Tetragonal Sr2CoH5 from first principles

Sr2CoH5 was modelled from Sr2IrH5 (I4mm; itself a constructed crystal) by replacing Ir by Co.

r2SCAN: meta-GGA DFT (VASP), gave the structure
HSE06: hybrid DFT (Quantum ESPRESSO), at the r2SCAN geometry
PBEsol: plane-wave DFT (VASP), relaxed for itself

Computing times, on virtual CPUs of a shared Intel Xeon server
Method | k-points | One run
r2SCAN (VASP) | 6×6×6 | not given
r2SCAN (GPAW) | 6×6×6 | not given
PBEsol (VASP) | 6×6×6 | not given
mBJ (VASP) | 6×6×6 | not given
mTASK (VASP) | 6×6×6 | not given
HSE06 (Quantum ESPRESSO) | 4×4×4 | 10 min on 8 CPUs
PBE0 (Quantum ESPRESSO) | 4×4×4 | 12 min on 8 CPUs
RPA@r2SCAN (VASP) | n/a | not given
PBEsol+DMFT (w2dynamics) | 10×10×10 | not given
One run is the wall time to compute the 8-atom cell from scratch, at fixed geometry with those k-points, plus any analysis of its bands, orbitals and charges, which differs between methods. The RPA's time for a cell covers about twenty starts of its program, on the primitive cell and several k-meshes, which count as one run. DMFT's k-points and times are for primitive cells, which can have fewer atoms, and one run covers its bands and all the iterations of its loop.

The properties listed below are for a state with no moment on Co.

The crystal is tetragonal, I4mm (No. 107), with a = 5.221 Å, c = 7.524 Å. Its sites are H 2a (0, 0, 0.022), 8c (0.212, 0.212, 0.257); Sr 4b (0, 1/2, 0.002); Co 2a (0, 0, 0.240). Co has 5 H at 1.57 to 1.64 Å.

At 0 K, PBEsol finds no imaginary vibration at the zone centre. The RPA's numerical error is about 5 meV per atom in a crystal with a clear gap and 15 in one without, or at times three times that, so it doesn't resolve smaller differences. Its formation energies count from magnetic elements whose own energies can be 0.1 to 0.2 eV per atom off. In RPA@r2SCAN (VASP), at the r2SCAN geometry, this crystal's formation energy from the elements is −0.477 eV/atom.

Property | r2SCAN | HSE06 | PBEsol
Band gap (eV) | 0.42 | 0.87 | 0.35
Formation energy (eV/atom) | −0.534 | n/a | −0.519
Volume per atom (Å³) | 12.82 | n/a | 12.44
Bulk modulus (GPa) | 47 | n/a | 46
Harmonic-mean electron mass (m_e) | 1.354 | n/a | n/a
Harmonic-mean hole mass (m_e) | 1.77 | n/a | 1.19

In r2SCAN the gap is nearly direct; the valence edge is mainly Co d; the conduction edge is mainly Co d. PBE0 typically makes a semiconductor's gap 0.5 eV too wide. The hybrid PBE0 in the program Quantum ESPRESSO disagrees on the band gap, giving 1.57 eV. Local-orbital LDA in the program SIESTA disagrees on the formation energy, giving −0.721 eV/atom. Dynamical mean-field theory (PBEsol+DMFT in w2dynamics; U = 7.3 eV and J = 0.88 eV on Co d) describes the paramagnet at 600 K. Such results depend on U and J. The paramagnet is a semimetal, or has a gap too narrow to survive at this temperature. It has no large unscreened d moment.